Relaxed structures from a DFT study of Mn at the coincidence interface of Cu(111) with bcc Ta(110)

They can include metastable forms and reference structures, such as a clean host or a free molecule. Learned potentials proposed many of the starting structures, and made any amorphous part.

A periodic cell (Cu97MnTa40, net moment 4 μB), relaxed in r2SCAN with the first 24 atoms held:
138
Lattice="7.5846 4.379 0 -2.5282 8.7579 0 0.9129 1.7468 23.9855" pbc="T T T"
Ta 0.338 3.872 20.048
Ta 3.619 4.77 20.002
Ta 6.896 5.652 20.015
Ta 4.634 7.392 20.05
Ta -0.975 8.268 20.037
Ta 0.043 10.903 19.997
Ta 3.338 11.817 20.033
Ta 1.357 6.507 20.109
Ta 2.33 9.189 20.098
Ta 5.619 10.016 20.083
Cu 1.108 2.26 22.237
Cu 2.27 4.449 22.222
Cu 5.094 4.63 22.236
Cu 1.385 11.192 22.22
Cu 3.554 6.615 22.31
Cu 6.22 6.824 22.319
Cu 0.084 9.008 22.298
Cu 5.026 13.202 22.303
Cu 4.904 8.844 22.408
Cu 3.815 10.988 22.425
Cu 6.289 11.154 22.401
Cu 7.389 9.021 22.455
Cu 1.112 6.769 22.619
Cu 2.482 8.844 22.604
Cu 2.817 2.084 0.336
Cu 0.26 2.038 0.409
Cu 4.074 4.242 0.398
Cu 6.599 4.231 0.39
Cu -0.961 8.666 0.374
Cu 2.816 10.807 0.414
Cu 1.531 4.204 0.498
Cu 5.32 6.413 0.504
Cu 1.54 8.644 0.504
Cu 4.085 8.592 0.509
Cu 5.362 10.834 0.453
Cu -1.02 4.235 0.592
Cu 2.813 6.376 0.552
Cu 0.256 6.455 0.602
Cu 1.574 1.335 2.462
Cu 2.837 3.509 2.491
Cu 5.361 3.509 2.478
Cu 6.624 5.691 2.5
Cu 1.552 10.092 2.506
Cu 4.072 10.069 2.516
Cu 5.358 12.278 2.484
Cu 0.286 3.492 2.552
Cu -1.009 5.694 2.604
Cu 1.533 5.678 2.587
Cu 4.08 5.677 2.553
Cu 0.269 7.904 2.571
Cu 2.79 7.875 2.56
Cu 5.316 7.865 2.59
Cu 0.318 0.587 4.543
Cu 4.096 11.513 4.549
Cu 1.583 2.78 4.553
Cu 4.104 2.778 4.559
Cu 0.268 4.95 4.634
Cu 2.817 4.957 4.601
Cu 5.365 4.961 4.557
Cu -0.992 7.146 4.636
Cu 1.527 7.136 4.636
Cu 4.047 7.14 4.621
Cu 6.609 7.145 4.592
Cu 0.293 9.347 4.594
Cu 2.806 9.324 4.598
Cu 5.315 9.32 4.647
Cu 2.847 2.044 6.628
Cu 0.33 2.053 6.585
Cu 1.555 4.237 6.647
Cu 4.106 4.24 6.615
Cu 6.64 4.199 6.572
Cu 5.331 6.427 6.619
Cu 2.835 10.76 6.62
Cu 0.27 6.399 6.719
Cu 2.791 6.407 6.705
Cu -0.973 8.599 6.678
Cu 1.547 8.576 6.684
Cu 4.053 8.578 6.733
Cu 6.596 8.591 6.699
Cu 5.333 10.761 6.709
Cu 2.825 3.541 8.647
Mn 6.646 5.675 8.626
Cu 2.836 12.193 8.598
Cu 0.327 3.514 8.715
Cu 4.084 5.713 8.712
Cu 1.572 10.005 8.682
Cu -0.946 10.083 8.683
Cu 5.34 12.197 8.748
Cu -0.96 5.671 8.81
Cu 1.557 5.68 8.816
Cu 0.292 7.851 8.782
Cu 5.363 7.896 8.794
Cu 4.065 10.015 8.826
Cu 2.816 7.834 8.871
Cu 5.401 4.833 10.614
Cu 1.522 11.523 10.571
Cu 1.647 2.83 10.787
Cu 6.741 7.03 10.786
Cu 0.195 9.411 10.752
Cu 5.328 13.653 10.807
Cu 0.319 4.849 10.898
Cu 2.993 5.045 10.884
Cu -1.018 7.21 10.873
Cu 5.431 9.399 10.942
Cu 3.947 11.413 10.902
Cu 1.453 7.042 10.973
Cu 4.287 7.205 10.962
Cu 2.643 9.232 10.979
Ta 0.943 1.726 13.116
Ta 5.255 5.277 13.1
Ta 1.745 11.347 13.085
Ta 1.927 4.346 13.15
Ta -0.309 6.111 13.18
Ta 2.954 6.968 13.193
Ta 6.247 7.904 13.167
Ta 0.73 8.704 13.157
Ta 3.992 9.6 13.193
Ta 5.01 12.234 13.156
Ta 0.322 3.914 15.445
Ta 3.609 4.777 15.412
Ta 6.894 5.671 15.407
Ta -0.944 8.286 15.439
Ta 0.074 10.907 15.393
Ta 3.351 11.799 15.422
Ta 1.335 6.536 15.48
Ta 4.611 7.409 15.464
Ta 2.347 9.167 15.473
Ta 5.622 10.042 15.474
Ta 0.956 1.713 17.72
Ta 1.966 4.346 17.736
Ta 5.245 5.218 17.721
Ta 1.702 11.346 17.721
Ta 4.998 12.226 17.749
Ta -0.31 6.085 17.8
Ta 2.969 6.978 17.786
Ta 6.259 7.841 17.764
Ta 0.698 8.716 17.774
Ta 3.98 9.604 17.794

A periodic cell (Cu97MnTa40, net moment 4.1 μB), relaxed in r2SCAN with the first 24 atoms held:
138
Lattice="7.5846 4.379 0 -2.5282 8.7579 0 0.9129 1.7468 23.9855" pbc="T T T"
Ta 0.338 3.872 20.048
Ta 3.619 4.77 20.002
Ta 6.896 5.652 20.015
Ta 4.634 7.392 20.05
Ta -0.975 8.268 20.037
Ta 0.043 10.903 19.997
Ta 3.338 11.817 20.033
Ta 1.357 6.507 20.109
Ta 2.33 9.189 20.098
Ta 5.619 10.016 20.083
Cu 1.108 2.26 22.237
Cu 2.27 4.449 22.222
Cu 5.094 4.63 22.236
Cu 1.385 11.192 22.22
Cu 3.554 6.615 22.31
Cu 6.22 6.824 22.319
Cu 0.084 9.008 22.298
Cu 5.026 13.202 22.303
Cu 4.904 8.844 22.408
Cu 3.815 10.988 22.425
Cu 6.289 11.154 22.401
Cu 7.389 9.021 22.455
Cu 1.112 6.769 22.619
Cu 2.482 8.844 22.604
Cu 2.812 2.095 0.335
Cu 0.255 2.05 0.413
Cu 6.594 4.243 0.392
Cu 4.068 4.253 0.399
Cu -0.967 8.678 0.374
Cu 2.81 10.819 0.414
Cu 1.526 4.216 0.499
Cu 5.316 6.425 0.505
Cu 4.08 8.607 0.512
Cu 1.538 8.656 0.502
Cu 5.356 10.847 0.452
Cu -1.024 4.247 0.591
Cu 2.809 6.389 0.554
Cu 0.25 6.467 0.598
Cu 1.562 1.356 2.466
Cu 2.822 3.529 2.494
Cu 5.35 3.532 2.48
Cu 6.614 5.713 2.507
Cu 1.542 10.113 2.504
Cu 4.061 10.097 2.52
Cu 5.347 12.302 2.487
Cu 0.275 3.514 2.555
Cu -1.019 5.719 2.598
Cu 1.523 5.702 2.584
Cu 4.072 5.697 2.553
Cu 0.262 7.929 2.563
Cu 2.784 7.897 2.563
Cu 5.308 7.889 2.59
Cu 0.301 0.618 4.555
Cu 1.557 2.807 4.565
Cu 4.082 2.807 4.553
Cu 0.251 4.987 4.629
Cu 2.798 4.987 4.594
Cu 5.35 4.989 4.566
Cu -1.001 7.185 4.625
Cu 1.517 7.173 4.634
Cu 4.043 7.164 4.621
Cu 6.593 7.179 4.598
Cu 0.281 9.378 4.593
Cu 2.794 9.358 4.599
Cu 5.301 9.359 4.64
Cu 4.079 11.555 4.563
Cu 0.292 2.087 6.608
Cu 2.811 2.081 6.631
Cu 1.526 4.276 6.638
Cu 4.073 4.274 6.604
Cu 6.622 4.253 6.6
Cu 5.33 6.455 6.636
Cu 2.805 10.811 6.624
Cu 0.257 6.449 6.714
Cu 2.775 6.444 6.69
Cu -0.983 8.642 6.677
Cu 1.536 8.624 6.694
Cu 4.041 8.608 6.714
Cu 6.572 8.646 6.691
Cu 5.322 10.819 6.699
Cu 5.333 3.529 8.6
Cu 2.792 3.591 8.642
Cu 6.627 5.719 8.609
Cu 1.512 1.373 8.697
Cu 0.291 3.543 8.693
Cu 4.071 5.77 8.681
Cu 1.496 10.078 8.7
Cu -0.964 5.729 8.814
Cu 1.537 5.713 8.793
Cu 0.261 7.911 8.79
Cu 5.367 7.902 8.777
Cu 5.317 12.287 8.755
Cu 2.768 7.862 8.867
Mn 4.037 10.059 8.866
Cu 4.024 2.871 10.589
Cu 5.382 4.969 10.557
Cu 6.718 7.082 10.734
Cu 1.614 2.874 10.778
Cu 0.16 9.478 10.782
Cu 5.264 13.704 10.815
Cu 0.324 4.896 10.873
Cu 2.966 5.121 10.86
Cu -1.035 7.277 10.89
Cu 1.433 7.095 10.963
Cu 4.26 7.298 10.952
Cu 2.599 9.29 11.005
Cu 5.455 9.47 10.989
Cu 3.886 11.509 10.968
Ta 0.959 1.703 13.112
Ta 1.95 4.321 13.135
Ta 5.25 5.218 13.073
Ta 6.248 7.856 13.15
Ta 1.74 11.297 13.096
Ta -0.303 6.072 13.18
Ta 2.956 6.944 13.184
Ta 0.719 8.669 13.171
Ta 4.005 9.571 13.201
Ta 5.041 12.209 13.18
Ta 0.328 3.892 15.435
Ta 3.617 4.754 15.402
Ta 6.895 5.65 15.398
Ta 0.076 10.888 15.4
Ta 3.358 11.775 15.427
Ta 1.34 6.512 15.476
Ta 4.616 7.384 15.457
Ta -0.94 8.264 15.451
Ta 2.353 9.142 15.476
Ta 5.631 10.015 15.477
Ta 0.958 1.704 17.72
Ta 1.97 4.335 17.733
Ta 5.246 5.208 17.716
Ta 1.705 11.336 17.724
Ta -0.308 6.072 17.8
Ta 2.972 6.966 17.783
Ta 6.261 7.829 17.76
Ta 0.701 8.705 17.777
Ta 3.983 9.593 17.797
Ta 4.999 12.216 17.752

A periodic cell (Cu97MnTa40, net moment 4 μB), relaxed in r2SCAN with the first 24 atoms held:
138
Lattice="7.5846 4.379 0 -2.5282 8.7579 0 0.9129 1.7468 23.9855" pbc="T T T"
Ta 0.338 3.872 20.048
Ta 3.619 4.77 20.002
Ta 6.896 5.652 20.015
Ta 4.634 7.392 20.05
Ta -0.975 8.268 20.037
Ta 0.043 10.903 19.997
Ta 3.338 11.817 20.033
Ta 1.357 6.507 20.109
Ta 2.33 9.189 20.098
Ta 5.619 10.016 20.083
Cu 1.108 2.26 22.237
Cu 2.27 4.449 22.222
Cu 5.094 4.63 22.236
Cu 1.385 11.192 22.22
Cu 3.554 6.615 22.31
Cu 6.22 6.824 22.319
Cu 0.084 9.008 22.298
Cu 5.026 13.202 22.303
Cu 4.904 8.844 22.408
Cu 3.815 10.988 22.425
Cu 6.289 11.154 22.401
Cu 7.389 9.021 22.455
Cu 1.112 6.769 22.619
Cu 2.482 8.844 22.604
Cu 2.82 2.094 0.336
Cu 0.263 2.048 0.412
Cu 6.601 4.24 0.39
Cu 4.074 4.252 0.4
Cu -0.957 8.676 0.373
Cu 2.819 10.818 0.415
Cu 1.535 4.214 0.501
Cu 5.323 6.423 0.505
Cu 4.09 8.605 0.51
Cu 1.546 8.653 0.504
Cu 5.365 10.844 0.451
Cu -1.017 4.243 0.592
Cu 2.817 6.387 0.554
Cu 0.259 6.465 0.599
Cu 1.578 1.351 2.465
Cu 2.838 3.524 2.498
Cu 5.362 3.529 2.478
Cu 6.628 5.705 2.503
Cu 1.558 10.109 2.506
Cu 4.077 10.093 2.52
Cu 5.363 12.296 2.484
Cu 0.291 3.509 2.554
Cu -1.003 5.712 2.597
Cu 1.539 5.697 2.584
Cu 4.085 5.696 2.557
Cu 0.277 7.923 2.565
Cu 2.803 7.894 2.562
Cu 5.323 7.883 2.592
Cu 0.324 0.609 4.551
Cu 1.58 2.799 4.567
Cu 4.106 2.801 4.561
Cu 0.276 4.976 4.625
Cu 2.821 4.983 4.601
Cu 5.369 4.986 4.566
Cu -0.981 7.173 4.623
Cu 1.547 7.168 4.627
Cu 4.067 7.165 4.635
Cu 6.617 7.163 4.592
Cu 0.303 9.37 4.593
Cu 2.819 9.354 4.601
Cu 5.324 9.352 4.638
Cu 4.097 11.553 4.554
Cu 0.325 2.07 6.606
Cu 2.843 2.067 6.631
Cu 1.557 4.267 6.647
Cu 4.103 4.265 6.611
Cu 6.647 4.253 6.594
Cu 5.355 6.448 6.642
Cu 2.839 10.801 6.625
Cu 0.298 6.442 6.693
Cu 2.814 6.44 6.704
Cu -0.956 8.622 6.676
Cu 1.569 8.615 6.687
Cu 4.075 8.616 6.736
Cu 6.604 8.62 6.675
Cu 5.331 10.813 6.688
Cu 2.834 3.559 8.646
Cu 6.658 5.725 8.611
Cu 2.858 12.259 8.594
Cu 1.56 1.346 8.69
Cu 0.337 3.514 8.702
Cu 4.116 5.729 8.704
Cu 1.57 10.072 8.688
Cu 5.325 12.282 8.749
Mn -0.956 5.722 8.818
Cu 1.601 5.7 8.81
Cu 0.322 7.919 8.785
Cu 5.366 7.89 8.788
Cu 4.049 10.045 8.831
Cu 2.828 7.863 8.871
Cu 5.452 4.926 10.575
Cu 1.562 11.608 10.578
Cu 6.75 7.069 10.741
Cu 1.67 2.869 10.791
Cu 0.221 9.482 10.764
Cu 5.33 13.708 10.796
Cu 0.346 4.868 10.909
Cu 3.021 5.089 10.895
Cu -0.996 7.291 10.906
Cu 3.962 11.457 10.895
Cu 1.46 7.07 10.961
Cu 4.291 7.255 10.971
Cu 2.65 9.27 10.981
Cu 5.439 9.441 10.986
Ta 0.953 1.716 13.109
Ta 5.229 5.24 13.083
Ta 6.24 7.871 13.149
Ta 1.719 11.315 13.086
Ta 1.937 4.337 13.158
Ta -0.321 6.087 13.183
Ta 2.951 6.959 13.191
Ta 0.713 8.678 13.159
Ta 3.986 9.59 13.211
Ta 5.011 12.225 13.156
Ta 0.316 3.902 15.441
Ta 3.606 4.765 15.412
Ta 6.888 5.66 15.396
Ta -0.951 8.272 15.442
Ta 0.067 10.895 15.397
Ta 3.347 11.787 15.42
Ta 1.331 6.524 15.48
Ta 4.608 7.396 15.46
Ta 2.341 9.153 15.474
Ta 5.618 10.028 15.479
Ta 0.953 1.708 17.719
Ta 1.964 4.34 17.736
Ta 5.244 5.212 17.717
Ta 1.701 11.341 17.724
Ta 4.995 12.221 17.75
Ta -0.313 6.079 17.8
Ta 2.967 6.972 17.786
Ta 6.256 7.835 17.762
Ta 0.695 8.71 17.773
Ta 3.978 9.6 17.796

A periodic cell (Cu97MnTa40, net moment 4.1 μB), relaxed in r2SCAN with the first 24 atoms held:
138
Lattice="7.5846 4.379 0 -2.5282 8.7579 0 0.9129 1.7468 23.9855" pbc="T T T"
Ta 0.338 3.872 20.048
Ta 3.619 4.77 20.002
Ta 6.896 5.652 20.015
Ta 4.634 7.392 20.05
Ta -0.975 8.268 20.037
Ta 0.043 10.903 19.997
Ta 3.338 11.817 20.033
Ta 1.357 6.507 20.109
Ta 2.33 9.189 20.098
Ta 5.619 10.016 20.083
Cu 1.108 2.26 22.237
Cu 2.27 4.449 22.222
Cu 5.094 4.63 22.236
Cu 1.385 11.192 22.22
Cu 3.554 6.615 22.31
Cu 6.22 6.824 22.319
Cu 0.084 9.008 22.298
Cu 5.026 13.202 22.303
Cu 4.904 8.844 22.408
Cu 3.815 10.988 22.425
Cu 6.289 11.154 22.401
Cu 7.389 9.021 22.455
Cu 1.112 6.769 22.619
Cu 2.482 8.844 22.604
Cu 2.822 2.081 0.336
Cu 0.263 2.034 0.411
Cu 4.077 4.239 0.402
Cu 6.601 4.229 0.391
Cu -0.957 8.662 0.372
Cu 2.82 10.806 0.415
Cu 1.535 4.2 0.497
Cu 5.324 6.411 0.506
Cu 1.547 8.641 0.506
Cu 4.089 8.592 0.512
Cu 5.365 10.832 0.453
Cu -1.015 4.232 0.59
Cu 2.818 6.373 0.55
Cu 0.26 6.452 0.6
Cu 1.58 1.326 2.46
Cu 2.84 3.501 2.494
Cu 5.367 3.506 2.483
Cu 6.63 5.686 2.506
Cu 1.561 10.086 2.506
Cu 4.079 10.07 2.523
Cu 5.363 12.275 2.484
Cu 0.292 3.485 2.552
Cu -1.002 5.689 2.6
Cu 1.541 5.672 2.581
Cu 4.087 5.673 2.555
Cu 0.279 7.899 2.566
Cu 2.803 7.869 2.564
Cu 5.326 7.862 2.59
Cu 0.324 0.58 4.55
Cu 1.584 2.761 4.557
Cu 4.11 2.769 4.559
Cu 0.278 4.943 4.626
Cu 2.825 4.948 4.596
Cu 5.372 4.957 4.568
Cu -0.984 7.143 4.62
Cu 1.544 7.128 4.63
Cu 4.074 7.134 4.628
Cu 6.619 7.14 4.601
Cu 0.306 9.333 4.589
Cu 2.82 9.317 4.601
Cu 5.328 9.32 4.646
Cu 4.102 11.518 4.563
Cu 0.323 2.033 6.607
Cu 2.851 2.018 6.621
Cu 1.562 4.21 6.634
Cu 4.11 4.227 6.612
Cu 6.649 4.212 6.596
Cu 5.366 6.415 6.649
Cu 2.843 10.757 6.623
Cu 0.276 6.396 6.697
Cu 2.826 6.399 6.691
Cu -0.957 8.588 6.667
Cu 1.567 8.56 6.686
Cu 4.076 8.573 6.734
Cu 6.611 8.594 6.697
Cu 5.339 10.766 6.704
Cu 2.856 3.491 8.632
Cu 6.666 5.656 8.623
Cu 2.867 12.198 8.595
Cu 0.303 3.463 8.714
Cu 4.147 5.689 8.716
Cu 1.581 9.998 8.679
Cu -0.966 10.075 8.679
Cu 5.342 12.219 8.738
Cu -0.982 5.67 8.805
Mn 1.573 5.65 8.833
Cu 0.292 7.866 8.778
Cu 5.387 7.862 8.794
Cu 4.075 10.009 8.819
Cu 2.85 7.836 8.879
Cu 5.468 4.84 10.598
Cu 1.564 11.529 10.565
Cu 0.215 9.419 10.747
Cu 1.677 2.84 10.78
Cu 6.741 6.99 10.772
Cu 5.357 13.651 10.785
Cu 0.296 4.814 10.93
Cu 3.052 5.031 10.926
Cu -1.006 7.198 10.863
Cu 5.425 9.384 10.937
Cu 3.975 11.402 10.891
Cu 1.455 7.033 11.009
Cu 4.286 7.199 10.967
Cu 2.651 9.225 10.985
Ta 0.931 1.739 13.103
Ta 5.231 5.268 13.092
Ta 1.729 11.352 13.082
Ta 5.008 12.248 13.147
Ta 1.919 4.356 13.158
Ta -0.318 6.12 13.185
Ta 2.95 6.982 13.205
Ta 6.238 7.896 13.156
Ta 0.717 8.718 13.164
Ta 3.997 9.611 13.195
Ta 0.314 3.918 15.444
Ta 3.604 4.78 15.413
Ta 6.886 5.675 15.402
Ta -0.952 8.29 15.44
Ta 0.066 10.912 15.391
Ta 3.349 11.804 15.418
Ta 1.328 6.543 15.483
Ta 4.606 7.415 15.464
Ta 2.344 9.173 15.473
Ta 5.619 10.047 15.475
Ta 0.953 1.715 17.718
Ta 1.964 4.347 17.736
Ta 5.243 5.22 17.72
Ta 1.701 11.349 17.721
Ta 4.996 12.23 17.748
Ta -0.313 6.086 17.8
Ta 2.966 6.979 17.787
Ta 6.256 7.841 17.763
Ta 0.696 8.719 17.773
Ta 3.978 9.608 17.794

A periodic cell (Cu97MnTa40, net moment 3.4 μB), relaxed in r2SCAN with the first 24 atoms held:
138
Lattice="7.5846 4.379 0 -2.5282 8.7579 0 0.9129 1.7468 23.9855" pbc="T T T"
Ta 0.338 3.872 20.048
Ta 3.619 4.77 20.002
Ta 6.896 5.652 20.015
Ta 4.634 7.392 20.05
Ta -0.975 8.268 20.037
Ta 0.043 10.903 19.997
Ta 3.338 11.817 20.033
Ta 1.357 6.507 20.109
Ta 2.33 9.189 20.098
Ta 5.619 10.016 20.083
Cu 1.108 2.26 22.237
Cu 2.27 4.449 22.222
Cu 5.094 4.63 22.236
Cu 1.385 11.192 22.22
Cu 3.554 6.615 22.31
Cu 6.22 6.824 22.319
Cu 0.084 9.008 22.298
Cu 5.026 13.202 22.303
Cu 4.904 8.844 22.408
Cu 3.815 10.988 22.425
Cu 6.289 11.154 22.401
Cu 7.389 9.021 22.455
Cu 1.112 6.769 22.619
Cu 2.482 8.844 22.604
Cu 2.805 2.106 0.335
Cu 0.249 2.061 0.413
Cu 4.061 4.265 0.4
Cu 6.586 4.254 0.392
Cu -0.974 8.689 0.374
Cu 2.804 10.83 0.414
Cu 1.522 4.228 0.503
Cu 5.309 6.437 0.505
Cu 4.074 8.62 0.513
Cu 1.529 8.667 0.501
Cu 5.348 10.857 0.453
Cu -1.031 4.259 0.59
Cu 2.804 6.403 0.556
Cu 0.243 6.479 0.596
Cu 1.55 1.376 2.468
Cu 2.813 3.548 2.499
Cu 5.336 3.551 2.482
Cu 6.602 5.733 2.507
Cu 1.529 10.133 2.505
Cu 4.047 10.117 2.523
Cu 5.333 12.321 2.488
Cu 0.266 3.535 2.554
Cu -1.032 5.739 2.595
Cu 1.511 5.724 2.582
Cu 4.061 5.72 2.553
Cu 0.246 7.949 2.564
Cu 2.771 7.92 2.563
Cu 5.296 7.91 2.587
Cu 0.282 0.646 4.556
Cu 1.543 2.834 4.568
Cu 4.066 2.833 4.566
Cu 0.236 5.017 4.622
Cu 2.783 5.019 4.59
Cu 5.332 5.019 4.566
Cu -1.026 7.21 4.628
Cu 1.494 7.206 4.63
Cu 4.026 7.199 4.618
Cu 6.579 7.208 4.594
Cu 0.261 9.408 4.596
Cu 2.773 9.389 4.606
Cu 5.282 9.389 4.636
Cu 4.057 11.583 4.567
Cu 0.274 2.122 6.607
Cu 2.795 2.115 6.648
Cu 1.508 4.317 6.63
Cu 4.05 4.312 6.605
Cu 6.594 4.29 6.601
Cu 5.307 6.499 6.627
Cu 2.787 10.844 6.642
Cu 0.224 6.491 6.709
Cu 2.747 6.495 6.673
Cu -1.01 8.678 6.675
Cu 1.504 8.669 6.705
Cu 4.015 8.654 6.713
Cu 6.551 8.685 6.677
Cu 5.287 10.851 6.704
Cu 2.753 3.632 8.646
Cu 5.303 3.554 8.612
Cu 4.027 5.817 8.649
Cu 6.594 5.761 8.6
Cu 1.491 1.405 8.703
Cu 0.256 3.597 8.671
Cu 1.513 10.14 8.741
Cu 5.282 12.315 8.745
Cu -1.016 5.786 8.803
Cu 1.499 5.782 8.766
Cu 0.24 7.973 8.796
Cu 5.32 7.968 8.755
Cu 4.024 10.09 8.806
Cu 2.76 7.937 8.855
Cu 5.299 5.06 10.534
Cu 3.929 2.966 10.648
Cu 6.659 7.136 10.69
Cu 1.524 2.905 10.766
Cu 0.305 4.952 10.841
Cu 2.892 5.185 10.826
Cu 0.136 9.541 10.805
Cu 5.214 13.758 10.822
Cu 1.424 7.154 10.945
Cu -1.034 7.333 10.902
Cu 4.211 7.348 10.941
Cu 5.437 9.485 10.943
Mn 3.872 11.539 10.905
Cu 2.583 9.336 10.991
Ta 0.98 1.689 13.113
Ta 1.966 4.3 13.124
Ta 5.284 5.189 13.061
Ta 6.277 7.84 13.126
Ta 1.781 11.268 13.124
Ta -0.292 6.063 13.165
Ta 2.961 6.911 13.177
Ta 0.737 8.655 13.17
Ta 4.021 9.544 13.203
Ta 5.047 12.183 13.205
Ta 0.34 3.879 15.428
Ta 3.629 4.742 15.397
Ta 6.903 5.64 15.401
Ta 4.63 7.369 15.445
Ta 0.088 10.873 15.402
Ta 3.371 11.758 15.449
Ta 1.348 6.496 15.47
Ta -0.932 8.251 15.452
Ta 2.364 9.124 15.478
Ta 5.645 9.996 15.481
Ta 0.962 1.699 17.721
Ta 1.974 4.33 17.73
Ta 5.25 5.205 17.717
Ta 1.708 11.332 17.728
Ta -0.3 6.066 17.799
Ta 2.977 6.96 17.776
Ta 6.266 7.825 17.754
Ta 0.706 8.698 17.779
Ta 3.989 9.587 17.801
Ta 5.005 12.21 17.757

A periodic cell (Cu97MnTa40, net moment 3.2 μB), relaxed in r2SCAN with the first 24 atoms held:
138
Lattice="7.5846 4.379 0 -2.5282 8.7579 0 0.9129 1.7468 23.9855" pbc="T T T"
Ta 0.338 3.872 20.048
Ta 3.619 4.77 20.002
Ta 6.896 5.652 20.015
Ta 4.634 7.392 20.05
Ta -0.975 8.268 20.037
Ta 0.043 10.903 19.997
Ta 3.338 11.817 20.033
Ta 1.357 6.507 20.109
Ta 2.33 9.189 20.098
Ta 5.619 10.016 20.083
Cu 1.108 2.26 22.237
Cu 2.27 4.449 22.222
Cu 5.094 4.63 22.236
Cu 1.385 11.192 22.22
Cu 3.554 6.615 22.31
Cu 6.22 6.824 22.319
Cu 0.084 9.008 22.298
Cu 5.026 13.202 22.303
Cu 4.904 8.844 22.408
Cu 3.815 10.988 22.425
Cu 6.289 11.154 22.401
Cu 7.389 9.021 22.455
Cu 1.112 6.769 22.619
Cu 2.482 8.844 22.604
Cu 2.811 2.098 0.335
Cu 0.254 2.053 0.413
Cu 6.592 4.246 0.391
Cu 4.067 4.256 0.401
Cu -0.968 8.681 0.373
Cu 2.81 10.823 0.414
Cu 1.526 4.219 0.501
Cu 5.314 6.428 0.505
Cu 4.079 8.61 0.512
Cu 1.536 8.658 0.502
Cu 5.355 10.849 0.452
Cu -1.026 4.249 0.59
Cu 2.808 6.393 0.554
Cu 0.25 6.47 0.598
Cu 1.561 1.361 2.465
Cu 2.823 3.533 2.498
Cu 5.347 3.537 2.482
Cu 6.611 5.716 2.505
Cu 1.54 10.118 2.505
Cu 4.06 10.102 2.52
Cu 5.345 12.306 2.485
Cu 0.275 3.519 2.553
Cu -1.021 5.722 2.595
Cu 1.523 5.707 2.584
Cu 4.069 5.705 2.554
Cu 0.258 7.933 2.563
Cu 2.782 7.903 2.563
Cu 5.306 7.894 2.589
Cu 0.297 0.624 4.552
Cu 1.557 2.813 4.566
Cu 4.083 2.813 4.563
Cu 0.251 4.991 4.623
Cu 2.799 4.996 4.598
Cu 5.344 5 4.564
Cu -1.008 7.186 4.623
Cu 1.513 7.18 4.631
Cu 4.039 7.179 4.628
Cu 6.592 7.182 4.592
Cu 0.277 9.385 4.591
Cu 2.792 9.368 4.599
Cu 5.298 9.365 4.638
Cu 4.075 11.562 4.562
Cu 0.292 2.092 6.606
Cu 2.813 2.086 6.638
Cu 1.527 4.286 6.639
Cu 4.073 4.282 6.612
Cu 6.61 4.267 6.591
Cu 5.322 6.471 6.634
Cu 2.811 10.818 6.634
Cu 0.25 6.455 6.704
Cu 2.771 6.461 6.693
Cu -0.991 8.647 6.667
Cu 1.533 8.638 6.683
Cu 4.036 8.635 6.729
Cu 6.573 8.646 6.673
Cu 5.307 10.822 6.698
Cu 2.784 3.594 8.645
Cu 6.616 5.733 8.602
Cu 2.812 12.271 8.607
Cu 1.516 1.368 8.696
Cu 0.282 3.558 8.684
Cu 4.064 5.771 8.679
Cu 1.538 10.094 8.704
Cu 5.292 12.286 8.726
Cu -0.995 5.729 8.775
Cu 1.525 5.739 8.795
Cu 0.276 7.931 8.763
Cu 5.341 7.932 8.762
Cu 4.047 10.079 8.837
Cu 2.792 7.901 8.855
Cu 4.007 2.896 10.603
Cu 5.375 4.965 10.552
Cu 6.69 7.097 10.706
Cu 1.586 2.882 10.77
Cu 0.184 9.513 10.778
Cu 5.251 13.729 10.809
Cu 0.3 4.91 10.877
Cu 2.948 5.112 10.851
Mn -1.029 7.268 10.883
Cu 4.238 7.257 10.944
Cu 5.4 9.419 10.925
Cu 3.889 11.495 10.926
Cu 1.479 7.117 10.95
Cu 2.625 9.312 10.977
Ta 0.972 1.685 13.106
Ta 1.959 4.303 13.128
Ta 5.238 5.226 13.07
Ta 6.264 7.851 13.127
Ta 1.75 11.297 13.098
Ta -0.302 6.078 13.214
Ta 2.963 6.942 13.191
Ta 0.732 8.668 13.167
Ta 4.018 9.574 13.19
Ta 5.029 12.201 13.187
Ta 0.33 3.89 15.427
Ta 3.618 4.753 15.401
Ta 6.897 5.648 15.395
Ta 0.078 10.887 15.397
Ta 3.361 11.773 15.427
Ta 1.347 6.512 15.485
Ta 4.624 7.383 15.451
Ta -0.934 8.266 15.459
Ta 2.359 9.142 15.473
Ta 5.629 10.013 15.485
Ta 0.957 1.705 17.718
Ta 1.97 4.335 17.731
Ta 5.247 5.208 17.718
Ta 1.707 11.337 17.724
Ta -0.306 6.074 17.804
Ta 2.975 6.966 17.783
Ta 6.263 7.829 17.756
Ta 0.704 8.708 17.78
Ta 3.985 9.593 17.796
Ta 5 12.217 17.755
